Relaxed structures from a DFT study of the bcc Mo(110) / Ir2Si-terminated MnP-type IrSi(101) junction

They can include metastable forms and reference structures, such as a clean host or a free molecule. Learned potentials proposed many of the starting structures, and made any amorphous part.

The stack (48 Ir, 74 Mo and 48 Si atoms), relaxed in r2SCAN under constraints:
170
Lattice="8.2769 0 0 0.4548 12.9384 0 0 0 36" pbc="T T F"
Mo 0.873 1.294 6.5
Mo 3.632 1.294 6.5
Mo 6.391 1.294 6.5
Mo 2.619 3.882 6.5
Mo 5.378 3.882 6.5
Mo 8.137 3.882 6.5
Mo 1.607 6.469 6.5
Mo 4.366 6.469 6.5
Mo 7.125 6.469 6.5
Mo 0.594 9.057 6.5
Mo 3.353 9.057 6.5
Mo 6.112 9.057 6.5
Mo 2.341 11.645 6.5
Mo 5.1 11.645 6.5
Mo 7.858 11.645 6.5
Mo 0 0 8.707
Mo 2.759 0 8.707
Mo 5.518 0 8.707
Mo 1.746 2.588 8.707
Mo 4.505 2.588 8.707
Mo 7.264 2.588 8.707
Mo 0.734 5.175 8.707
Mo 3.493 5.175 8.707
Mo 6.252 5.175 8.707
Mo 2.48 7.763 8.707
Mo 5.239 7.763 8.707
Mo 7.998 7.763 8.707
Mo 1.467 10.351 8.707
Mo 4.226 10.351 8.707
Mo 6.985 10.351 8.707
Mo 0.854 1.301 10.91
Mo 3.628 1.295 10.922
Mo 6.402 1.294 10.897
Mo 2.603 3.894 10.893
Mo 5.375 3.884 10.904
Mo 8.132 3.898 10.94
Mo 1.589 6.477 10.92
Mo 4.369 6.475 10.909
Mo 7.123 6.478 10.929
Mo 0.593 9.048 10.923
Mo 3.351 9.043 10.942
Mo 6.131 9.047 10.93
Mo 2.351 11.635 10.91
Mo 5.105 11.636 10.907
Mo 7.871 11.631 10.946
Mo 3.468 5.21 13.038
Mo 2.731 0.041 13.097
Mo 1.704 2.612 13.123
Mo 4.491 2.56 13.06
Mo 7.225 2.604 13.137
Mo 6.23 5.195 13.118
Mo 2.477 7.743 13.149
Mo 4.271 10.317 13.107
Mo 0.485 12.916 13.13
Mo 5.985 12.928 13.109
Mo 0.676 5.211 13.211
Mo 5.251 7.749 13.154
Mo 8.011 7.759 13.172
Mo 1.501 10.318 13.171
Mo 7.037 10.35 13.163
Mo 2.63 3.99 15.103
Mo 5.057 11.657 15.149
Mo 5.259 3.822 15.195
Mo 2.485 11.681 15.212
Mo 6.392 1.145 15.267
Mo 0.756 1.406 15.288
Mo 4.28 6.381 15.288
Mo 6.986 6.494 15.31
Mo 0.646 8.98 15.341
Mo 3.475 9.028 15.263
Mo 3.55 1.415 15.441
Mo 7.942 3.876 15.413
Mo 6.284 9.181 15.447
Mo 8.152 11.615 15.504
Ir 1.238 6.08 16.304
Si 2.727 7.573 17.274
Ir 1.595 0.223 17.423
Ir 1.532 3.365 17.364
Ir 5.949 5.049 17.415
Ir 5.213 7.756 17.406
Ir 1.967 10.191 17.382
Ir 6.216 11.695 17.413
Ir 5.7 2.184 17.477
Si 3.909 3.73 17.512
Si 4.413 10.072 17.52
Si 4.028 0.404 17.741
Si 7.65 6.815 17.778
Si 7.857 10.028 17.859
Si 7.505 0.345 17.988
Si 7.615 3.565 18.345
Si 1.356 5.376 18.807
Si 1.239 1.912 19.189
Si 1.459 8.649 19.158
Si 1.492 11.688 19.201
Ir 7.413 8.412 19.547
Si 4.919 5.355 19.555
Si 5.142 11.627 19.633
Si 4.611 2.023 19.748
Ir 3.126 7.013 19.731
Si 5.011 8.477 19.679
Ir 3.067 3.881 19.783
Ir 7.38 5.452 19.809
Ir 2.937 0.254 19.908
Ir 7.104 1.804 19.873
Ir 3.304 10.084 19.91
Ir 7.505 11.632 19.922
Ir 5.317 3.734 21.503
Ir 1.253 5.298 21.546
Ir 5.41 6.868 21.524
Ir 1.278 8.445 21.545
Ir 5.569 10.021 21.544
Ir 5.171 0.373 21.587
Ir 1.123 1.989 21.555
Ir 1.468 11.691 21.608
Si 7.725 3.682 21.676
Si 7.587 0.383 21.791
Si 7.809 6.883 21.79
Si 7.947 10.128 21.8
Si 2.875 0.386 22.329
Si 2.952 3.646 22.258
Si 3.085 6.855 22.28
Si 3.229 10.094 22.329
Si 4.834 2.028 23.28
Si 4.948 5.263 23.28
Si 5.062 8.497 23.28
Si 5.175 11.732 23.28
Si 0.106 1.996 23.798
Si 0.22 5.23 23.798
Si 0.334 8.465 23.798
Si 0.447 11.7 23.798
Ir 6.581 0.415 24.017
Ir 2.513 2.019 24.024
Ir 6.695 3.65 24.017
Ir 2.627 5.254 24.024
Ir 6.808 6.885 24.017
Ir 2.741 8.489 24.024
Ir 6.922 10.119 24.017
Ir 2.854 11.723 24.024
Ir 0.536 0.416 25.732
Ir 4.745 2.02 25.739
Ir 0.649 3.651 25.732
Ir 4.859 5.255 25.739
Ir 0.763 6.885 25.732
Ir 4.972 8.489 25.739
Ir 0.877 10.12 25.732
Ir 5.086 11.724 25.739
Si 2.943 0.44 25.958
Si 3.056 3.674 25.958
Si 3.17 6.909 25.958
Si 3.284 10.143 25.958
Si 6.492 0.407 26.476
Si 6.605 3.642 26.476
Si 6.719 6.876 26.476
Si 6.833 10.111 26.476
Si 0.184 2.046 27.466
Si 0.297 5.281 27.466
Si 0.411 8.515 27.466
Si 0.525 11.75 27.466
Si 3.733 2.014 27.984
Si 3.846 5.249 27.984
Si 3.96 8.483 27.984
Si 4.074 11.718 27.984
Ir 1.93 0.434 28.203
Ir 6.14 2.037 28.21
Ir 2.044 3.668 28.203
Ir 6.253 5.272 28.21
Ir 2.158 6.903 28.203
Ir 6.367 8.507 28.21
Ir 2.271 10.137 28.203
Ir 6.481 11.741 28.21

The stack (47 Ir, 75 Mo and 47 Si atoms), relaxed in r2SCAN under constraints:
169
Lattice="8.2769 0 0 0.4548 12.9384 0 0 0 36" pbc="T T F"
Mo 0.873 1.294 6.5
Mo 3.632 1.294 6.5
Mo 6.391 1.294 6.5
Mo 2.619 3.882 6.5
Mo 5.378 3.882 6.5
Mo 8.137 3.882 6.5
Mo 1.607 6.469 6.5
Mo 4.366 6.469 6.5
Mo 7.125 6.469 6.5
Mo 0.594 9.057 6.5
Mo 3.353 9.057 6.5
Mo 6.112 9.057 6.5
Mo 2.341 11.645 6.5
Mo 5.1 11.645 6.5
Mo 7.858 11.645 6.5
Mo 0 0 8.707
Mo 2.759 0 8.707
Mo 5.518 0 8.707
Mo 1.746 2.588 8.707
Mo 4.505 2.588 8.707
Mo 7.264 2.588 8.707
Mo 0.734 5.175 8.707
Mo 3.493 5.175 8.707
Mo 6.252 5.175 8.707
Mo 2.48 7.763 8.707
Mo 5.239 7.763 8.707
Mo 7.998 7.763 8.707
Mo 1.467 10.351 8.707
Mo 4.226 10.351 8.707
Mo 6.985 10.351 8.707
Mo 0.886 1.289 10.912
Mo 3.647 1.288 10.916
Mo 6.393 1.292 10.922
Mo 2.623 3.888 10.923
Mo 5.383 3.881 10.907
Mo 8.129 3.889 10.904
Mo 1.599 6.475 10.911
Mo 4.36 6.479 10.919
Mo 7.12 6.477 10.926
Mo 0.598 9.058 10.919
Mo 3.347 9.065 10.933
Mo 6.114 9.062 10.923
Mo 2.353 11.641 10.917
Mo 5.103 11.638 10.928
Mo 7.859 11.644 10.927
Mo 0.027 0.004 13.092
Mo 1.718 2.632 13.09
Mo 4.503 2.585 13.125
Mo 7.286 2.561 13.11
Mo 0.738 5.198 13.109
Mo 3.491 5.151 13.114
Mo 6.233 5.183 13.108
Mo 2.492 7.782 13.132
Mo 5.198 7.769 13.144
Mo 7.965 7.771 13.145
Mo 6.977 10.327 13.126
Mo 3.223 12.92 13.111
Mo 1.48 10.341 13.165
Mo 4.253 10.347 13.171
Mo 5.98 12.932 13.192
Mo 3.527 1.331 15.168
Mo 1.653 6.514 15.197
Mo 7.905 11.674 15.222
Mo 0.929 1.329 15.289
Mo 5.428 3.834 15.252
Mo 8.124 3.94 15.251
Mo 4.277 6.385 15.295
Mo 7.026 6.464 15.299
Mo 0.615 9.014 15.345
Mo 6.093 9.092 15.327
Mo 2.397 11.638 15.302
Mo 6.522 1.279 15.391
Mo 5.172 11.649 15.395
Mo 2.629 3.912 15.498
Mo 3.268 9.104 15.479
Ir 4.561 1.142 17.44
Ir 0.486 5.874 17.438
Ir 4.841 7.763 17.366
Ir 7.413 10.231 17.379
Ir 0.793 12.679 17.444
Ir 0.594 2.827 17.49
Si 7.264 7.786 17.548
Si 1.586 10.372 17.525
Ir 4.494 4.35 17.553
Si 6.911 4.321 17.553
Si 6.69 12.514 17.596
Si 2.428 7.719 17.843
Si 2.226 1.096 17.978
Si 2.255 4.397 18.382
Si 4.353 6.148 19.096
Si 4.469 9.433 19.065
Si 4.157 2.705 19.196
Si 4.495 12.506 19.152
Si 7.754 2.659 19.628
Si 8.063 9.415 19.577
Si 7.736 6.026 19.665
Ir 2.172 9.451 19.686
Si 8.174 12.535 19.726
Ir 1.975 6.314 19.815
Ir 6.244 7.868 19.825
Ir 6.189 11.003 19.816
Ir 6.043 4.261 19.872
Ir 2.272 12.424 19.872
Ir 5.921 1.101 19.958
Ir 1.863 2.585 19.963
Ir 8.313 4.497 21.545
Ir 4.264 6.121 21.525
Ir 8.533 10.866 21.527
Ir 8.196 1.169 21.611
Ir 4.114 2.815 21.613
Ir 8.403 7.719 21.56
Ir 4.342 9.276 21.561
Ir 4.448 12.418 21.616
Si 2.43 4.503 21.665
Si 2.353 1.166 21.827
Si 2.531 7.737 21.761
Si 2.644 10.896 21.786
Si 5.871 1.193 22.341
Si 5.962 4.432 22.295
Si 6.102 7.682 22.294
Si 6.229 10.895 22.312
Si 7.842 2.837 23.292
Si 7.956 6.071 23.292
Si 8.07 9.306 23.292
Si 8.183 12.541 23.292
Si 3.114 2.804 23.81
Si 3.228 6.039 23.81
Si 3.342 9.274 23.81
Si 3.456 12.508 23.81
Ir 1.312 1.224 24.029
Ir 5.521 2.828 24.036
Ir 1.426 4.459 24.029
Ir 5.635 6.063 24.036
Ir 1.54 7.693 24.029
Ir 5.749 9.297 24.036
Ir 1.653 10.928 24.029
Ir 5.863 12.532 24.036
Ir 3.544 1.225 25.745
Ir 3.657 4.459 25.745
Ir 3.771 7.694 25.745
Ir 3.885 10.929 25.745
Ir 7.753 2.829 25.752
Ir 7.867 6.063 25.752
Ir 7.98 9.298 25.752
Ir 8.094 12.532 25.752
Si 5.951 1.248 25.97
Si 6.064 4.483 25.97
Si 6.178 7.717 25.97
Si 6.292 10.952 25.97
Si 1.223 1.216 26.488
Si 1.337 4.451 26.488
Si 1.45 7.685 26.488
Si 1.564 10.92 26.488
Si 3.192 2.855 27.478
Si 3.305 6.089 27.478
Si 3.419 9.324 27.478
Si 3.533 12.559 27.478
Si 6.741 2.823 27.997
Si 6.854 6.057 27.997
Si 6.968 9.292 27.997
Si 7.082 12.526 27.997
Ir 4.938 1.242 28.215
Ir 0.871 2.846 28.222
Ir 5.052 4.477 28.215
Ir 0.984 6.081 28.222
Ir 5.166 7.711 28.215
Ir 1.098 9.315 28.222
Ir 5.279 10.946 28.215
Ir 1.212 12.55 28.222

One of the parted halves (75 Mo atoms), relaxed in r2SCAN with the first 30 atoms held:
75
Lattice="8.2769 0 0 0.4548 12.9384 0 0 0 36" pbc="T T F"
Mo 0.873 1.294 6.5
Mo 3.632 1.294 6.5
Mo 6.391 1.294 6.5
Mo 2.619 3.882 6.5
Mo 5.378 3.882 6.5
Mo 8.137 3.882 6.5
Mo 1.607 6.469 6.5
Mo 4.366 6.469 6.5
Mo 7.125 6.469 6.5
Mo 0.594 9.057 6.5
Mo 3.353 9.057 6.5
Mo 6.112 9.057 6.5
Mo 2.341 11.645 6.5
Mo 5.1 11.645 6.5
Mo 7.858 11.645 6.5
Mo 0 0 8.707
Mo 2.759 0 8.707
Mo 5.518 0 8.707
Mo 1.746 2.588 8.707
Mo 4.505 2.588 8.707
Mo 7.264 2.588 8.707
Mo 0.734 5.175 8.707
Mo 3.493 5.175 8.707
Mo 6.252 5.175 8.707
Mo 2.48 7.763 8.707
Mo 5.239 7.763 8.707
Mo 7.998 7.763 8.707
Mo 1.467 10.351 8.707
Mo 4.226 10.351 8.707
Mo 6.985 10.351 8.707
Mo 0.873 1.293 10.917
Mo 3.632 1.294 10.917
Mo 6.391 1.293 10.917
Mo 2.619 3.881 10.917
Mo 5.378 3.881 10.917
Mo 8.137 3.881 10.917
Mo 1.606 6.469 10.917
Mo 4.366 6.469 10.917
Mo 7.124 6.469 10.917
Mo 0.594 9.057 10.917
Mo 3.353 9.057 10.917
Mo 6.112 9.057 10.917
Mo 2.34 11.644 10.917
Mo 5.099 11.644 10.917
Mo 7.858 11.644 10.917
Mo 0 0 13.145
Mo 2.759 0 13.145
Mo 5.518 0 13.145
Mo 1.746 2.588 13.145
Mo 4.505 2.587 13.145
Mo 7.264 2.587 13.145
Mo 0.734 5.175 13.145
Mo 3.492 5.175 13.145
Mo 6.252 5.175 13.145
Mo 2.48 7.763 13.145
Mo 5.239 7.763 13.145
Mo 7.998 7.763 13.145
Mo 1.467 10.351 13.145
Mo 4.226 10.35 13.145
Mo 6.985 10.351 13.145
Mo 0.872 1.294 15.231
Mo 3.632 1.293 15.23
Mo 6.391 1.293 15.231
Mo 2.618 3.882 15.231
Mo 5.378 3.881 15.229
Mo 8.137 3.881 15.231
Mo 1.608 6.468 15.231
Mo 4.365 6.469 15.231
Mo 7.125 6.469 15.229
Mo 0.593 9.056 15.229
Mo 3.353 9.056 15.231
Mo 6.111 9.057 15.231
Mo 2.34 11.644 15.23
Mo 5.099 11.643 15.231
Mo 7.858 11.644 15.231

One of the parted halves (48 Ir and 48 Si atoms), relaxed in r2SCAN with the first 48 atoms held:
96
Lattice="8.2769 0 0 0.4548 12.9384 0 0 0 36" pbc="T T F"
Si 5.052 2.003 23.392
Si 5.166 5.238 23.392
Si 5.28 8.472 23.392
Si 5.393 11.707 23.392
Si 0.324 1.971 23.91
Si 0.438 5.205 23.91
Si 0.552 8.44 23.91
Si 0.665 11.674 23.91
Ir 6.799 0.39 24.129
Ir 2.731 1.994 24.136
Ir 6.913 3.625 24.129
Ir 2.845 5.229 24.136
Ir 7.026 6.86 24.129
Ir 2.959 8.463 24.136
Ir 7.14 10.094 24.129
Ir 3.072 11.698 24.136
Ir 0.754 0.391 25.845
Ir 0.867 3.626 25.845
Ir 0.981 6.86 25.845
Ir 1.095 10.095 25.845
Ir 4.963 1.995 25.852
Ir 5.077 5.229 25.852
Ir 5.19 8.464 25.852
Ir 5.304 11.699 25.852
Si 3.161 0.414 26.07
Si 3.274 3.649 26.07
Si 3.388 6.884 26.07
Si 3.502 10.118 26.07
Si 6.71 0.382 26.588
Si 6.823 3.617 26.588
Si 6.937 6.851 26.588
Si 7.051 10.086 26.588
Si 0.402 2.021 27.578
Si 0.515 5.256 27.578
Si 0.629 8.49 27.578
Si 0.743 11.725 27.578
Si 3.951 1.989 28.097
Si 4.064 5.223 28.097
Si 4.178 8.458 28.097
Si 4.292 11.693 28.097
Ir 2.148 0.408 28.315
Ir 6.358 2.012 28.322
Ir 2.262 3.643 28.315
Ir 6.471 5.247 28.322
Ir 2.376 6.878 28.315
Ir 6.585 8.481 28.322
Ir 2.489 10.112 28.315
Ir 6.699 11.716 28.322
Si 4.12 3.626 17.533
Ir 1.699 0.378 17.569
Si 4.072 0.501 17.625
Ir 5.901 2.054 17.622
Ir 1.758 3.6 17.607
Ir 6.012 5.08 17.618
Ir 1.919 6.791 17.572
Ir 6.04 8.276 17.569
Ir 2.06 10.051 17.583
Ir 6.231 11.843 17.564
Si 4.294 6.748 17.658
Si 4.534 10.114 17.678
Si 7.654 0.336 18.084
Si 7.873 6.816 18.092
Si 7.946 10.048 18.064
Si 7.752 3.572 18.368
Si 1.376 1.978 19.206
Si 1.487 5.229 19.218
Si 1.645 8.45 19.174
Si 1.746 11.691 19.169
Si 5.116 8.393 19.725
Si 5.296 11.717 19.716
Si 4.984 1.977 19.772
Si 5.085 5.148 19.76
Ir 7.592 8.503 19.935
Ir 3.555 10.146 19.945
Ir 7.721 11.613 19.948
Ir 3.173 0.459 19.964
Ir 7.375 1.79 19.994
Ir 3.255 3.584 19.987
Ir 7.491 5.392 20
Ir 3.377 6.736 19.973
Ir 1.579 8.476 21.64
Ir 5.397 0.35 21.677
Ir 1.311 1.919 21.681
Ir 5.545 3.617 21.654
Ir 1.438 5.262 21.682
Ir 5.612 6.857 21.676
Ir 5.727 10.078 21.671
Ir 1.679 11.647 21.655
Si 7.951 3.63 21.85
Si 7.806 0.344 21.915
Si 8.028 6.909 21.894
Si 8.128 10.091 21.874
Si 3.087 0.358 22.418
Si 3.167 3.598 22.409
Si 3.307 6.841 22.419
Si 3.429 10.071 22.409
